Relaxed surfaces of LiVPO5 (P-1)

Miller indices refer to the conventional cell with roughly a = 6.8 Å, b = 7.2 Å, c = 8.0 Å, alpha = 89.6°, beta = 88.5°, gamma = 63.9°. A slab's termination, or an adsorbate's site, needn't be the most stable one. Unless it was free, the lattice is the bulk crystal's, which may come from another functional.

A (010) slab (8 Li, 40 O, 8 P and 8 V atoms), relaxed in r2SCAN+U with the first 16 atoms held:
64
Lattice="6.8327 0 0 -0.1871 7.8206 0 0 0 30.3077" pbc="T T F"
O 1.461 6.637 6.513
Li 3.193 0.408 7.828
O 1.817 4.169 7.918
V 1.288 5.895 7.903
O 4.757 7.752 7.923
O 3.051 2.074 8.535
O 6.414 5.971 8.567
O 2.266 6.735 8.976
P 2.299 3.215 9.086
P 5.52 7.204 9.057
O 6.677 0.39 9.717
Li 5.346 4.657 9.754
O 1.022 2.858 9.87
O 3.22 4.101 10.02
O 4.718 6.456 10.167
V 2.899 5.988 10.709
V 6.6 1.857 10.92
O 1.046 5.53 11.22
O 4.728 1.469 11.254
O 6.022 3.789 11.459
O 2.585 7.717 11.618
Li 3.952 3.423 11.832
P 0.213 4.709 12.209
P 3.8 0.81 12.293
O 0.451 1.343 12.309
O 3.704 5.338 12.412
Li 0.793 7.303 12.603
O 3.074 2.02 12.918
O 6.308 5.78 13.038
O 1.124 3.869 13.093
O 4.588 0.036 13.366
V 4.47 5.869 13.789
V 1.428 2.209 14.019
O 1.496 0.221 14.442
O 4.773 4.21 14.716
O 6.422 2.298 14.77
O 2.824 6.057 14.889
Li 5.103 0.775 15.204
O 2.195 2.739 15.396
O 5.446 6.735 15.5
P 2.097 7.267 15.515
P 5.685 3.368 15.599
Li 1.944 4.655 15.977
O 3.311 0.361 16.189
O 6.708 4.288 16.349
O 4.852 2.547 16.588
O 1.169 6.607 16.552
V 6.13 6.22 16.889
V 2.998 2.089 17.099
O 1.179 1.619 17.64
O 2.678 3.974 17.788
O 4.875 5.219 17.94
Li 0.546 3.416 18.055
O 6.056 7.683 18.096
P 3.597 4.861 18.723
P 0.38 0.871 18.753
O 3.634 1.341 18.829
O 6.318 2.104 19.242
O 2.843 6 19.274
O 1.147 0.328 19.886
V 4.61 2.181 19.905
O 4.081 3.906 19.891
Li 2.708 7.665 19.98
O 4.436 1.438 21.295
